Relaxed surfaces of In2NaAgSe4 (P2/m)

Miller indices refer to the conventional cell with roughly a = 6.9 Å, b = 4.0 Å, c = 7.1 Å, beta = 108.7°. A slab's termination, or an adsorbate's site, needn't be the most stable one. Unless it was free, the lattice is the bulk crystal's, which may come from another functional.

A (10-1) slab (6 Ag, 12 In, 6 Na and 24 Se atoms), relaxed in r2SCAN+rVV10 with the first 16 atoms held:
48
Lattice="7.8934 0 0 3.9467 8.2176 0 0 0 29.0334" pbc="T T F"
Se 3.947 7.809 13.043
Se 7.893 7.809 13.043
Na 1.973 1.784 13.099
Na 5.92 1.784 13.099
In 5.92 5.892 13.099
In 9.867 5.892 13.099
Se 3.947 3.975 13.155
Se 7.893 3.975 13.155
Se 5.92 5.935 15.839
Se 9.867 5.935 15.839
Ag 3.947 3.748 15.915
Ag 7.893 3.748 15.915
In 3.947 7.857 15.915
In 7.893 7.857 15.915
Se 1.973 1.561 15.991
Se 5.92 1.561 15.991
Se 3.948 0.057 7.43
Se 7.894 0.057 7.429
Se 3.947 3.767 7.398
Se 7.894 3.766 7.399
Na 5.921 6.047 7.383
Na 9.867 6.047 7.383
In 1.974 1.877 7.697
In 5.921 1.877 7.697
Ag 3.948 7.984 10.198
Ag 7.895 7.984 10.197
Se 1.975 1.997 10.319
Se 5.921 1.997 10.319
In 3.948 3.935 10.255
In 7.894 3.934 10.258
Se 5.921 5.847 10.319
Se 9.867 5.847 10.319
Se 3.947 3.51 18.637
In 1.945 1.548 18.743
In 5.933 1.54 18.748
Se 7.872 3.531 18.669
Se 3.947 7.864 18.709
Se 7.872 7.858 18.73
Na 9.891 5.661 18.84
Na 5.901 5.688 18.851
In 3.943 3.563 21.329
Ag 8.847 7.405 21.258
In 7.856 3.55 21.374
Se 5.861 1.624 21.473
Se 1.966 1.679 21.484
Ag 5.93 7.437 21.681
Se 9.802 5.179 22.046
Se 5.889 5.071 22.296

A (111) slab (4 Ag, 8 In, 4 Na and 16 Se atoms), relaxed in r2SCAN+rVV10 with the first 16 atoms held:
32
Lattice="7.9206 0 0 0.0881 8.1052 0 0 0 23.5496" pbc="T T F"
Se 3.957 3.804 10.262
Se 7.821 3.894 10.256
In 1.967 1.9 10.352
In 5.927 1.9 10.352
Na 2.011 5.953 10.352
Ag 5.971 5.953 10.352
Se 4.121 8.012 10.448
Se 7.985 8.102 10.442
Se 1.99 1.904 13.108
Se 5.855 1.994 13.101
In 0 0 13.198
In 3.96 0 13.198
Na 0.044 4.053 13.198
Ag 4.004 4.053 13.198
Se 2.154 6.112 13.294
Se 6.018 6.201 13.288
Se 5.725 5.445 7.004
Se 1.599 5.762 7.141
Na 3.982 7.824 7.342
Se 2.029 2.016 7.503
Se 6.155 1.64 7.586
In 7.762 3.789 7.614
In 3.659 4.058 7.64
Ag 7.834 7.692 7.69
Ag 2.141 2.313 15.859
In 6.316 5.948 15.91
In 2.214 6.216 15.936
Se 3.732 0.26 15.963
Se 7.946 7.99 16.046
Na 5.994 2.182 16.208
Se 0.456 4.244 16.409
Se 4.251 4.561 16.545

A (110) slab (8 Ag, 16 In, 8 Na and 32 Se atoms), relaxed in r2SCAN+rVV10:
64
Lattice="7.9206 0 0 -3.7569 13.6524 0 0 0 28.3351" pbc="T T F"
Na 5.97 3.353 7.469
Se 3.867 5.546 7.623
Se 2.313 12.388 7.844
Se -0.079 5.406 8.013
Se -1.474 11.92 8.007
Ag 2.967 3.473 8.719
In -3.483 13.103 9.068
In 2.002 6.642 9.198
In 5.871 6.649 9.167
In 0.261 13.442 9.2
Ag 1.962 10.463 9.537
Se 1.685 1.583 9.8
Se 5.506 1.921 9.926
Se 4.056 8.499 9.867
Se 0.267 8.528 9.985
Na -0.057 3.71 10.634
Na -1.781 10.465 10.593
Ag 4.163 3.768 11.228
Se 2.189 5.531 11.593
Se 6.053 5.73 11.674
Se 0.223 12.456 11.656
Se 4.131 12.454 11.65
In 1.958 0.551 12.409
In 4.053 7.448 12.447
In 5.923 0.541 12.453
In 0.097 7.532 12.507
Se -0.105 2.282 13.321
Se 3.95 2.193 13.409
Se 2.134 9.074 13.443
Se -1.951 9.166 13.389
Na 1.972 4.205 14.161
Ag 5.965 4.191 14.152
Na 0.171 11.071 14.174
Ag 4.098 11.085 14.183
Se 4.094 6.11 14.946
Se 0.009 6.202 14.893
Se -1.807 13.083 14.927
Se 2.248 12.994 15.014
In 2.046 7.744 15.828
In -0.024 1.083 15.882
In 3.942 1.073 15.926
In -1.91 7.828 15.888
Se 1.92 2.82 16.679
Se 5.933 2.822 16.685
Se 4.01 9.546 16.661
Se -0.046 9.745 16.742
Ag -2.02 11.507 17.107
Na 3.923 4.811 17.742
Na 2.2 11.566 17.701
Se 1.876 6.748 18.35
Se -3.363 13.355 18.409
Se 4.215 0.041 18.536
Se 6.008 6.777 18.468
Ag 0.181 4.813 18.798
In 1.881 1.834 19.136
In 0.14 8.634 19.137
In 4.193 8.627 19.168
In 5.626 2.173 19.267
Ag -0.824 11.803 19.616
Se 3.617 3.356 20.328
Se 2.222 9.87 20.322
Se -0.17 2.888 20.491
Se -1.724 9.73 20.712
Na 4.094 11.923 20.867

A (011) slab (4 Ag, 8 In, 4 Na and 16 Se atoms), relaxed in r2SCAN+rVV10 with the first 10 atoms held:
32
Lattice="6.8673 0 0 -2.1666 7.8108 0 0 0 28.3257" pbc="T T F"
Se 1.161 0.326 12.365
Se 0.216 4.432 12.483
Na 5.784 1.911 13.293
In 4.701 5.817 13.293
Se 2.318 7.201 14.104
Se 3.539 3.496 14.222
Ag 2.35 0.914 14.996
In 1.267 4.819 14.996
Se -1.005 6.143 15.771
Se 0.216 2.438 15.889
Se 3.394 7.514 7.41
Ag 2.528 5.163 8.091
Se 1.708 2.742 8.343
In 3.485 0.889 8.419
Se 0.011 6.523 9.105
Na -0.934 3.831 9.729
In 4.535 7.572 9.885
Se 4.681 1.393 10.727
Se 3.505 5.339 10.895
Ag 1.858 2.775 11.037
In 1.241 6.782 11.635
In 4.772 3.814 16.596
Na 3.674 7.733 16.885
Se 2.481 5.058 17.513
Se 3.329 1.26 17.612
Ag 0.238 6.664 18.203
In 1.321 2.759 18.661
Se -0.854 4.331 19.059
Se -0.126 0.574 19.657
In 4.68 2.062 19.809
Na 3.638 5.653 20.205
Se 2.668 3.016 21.004
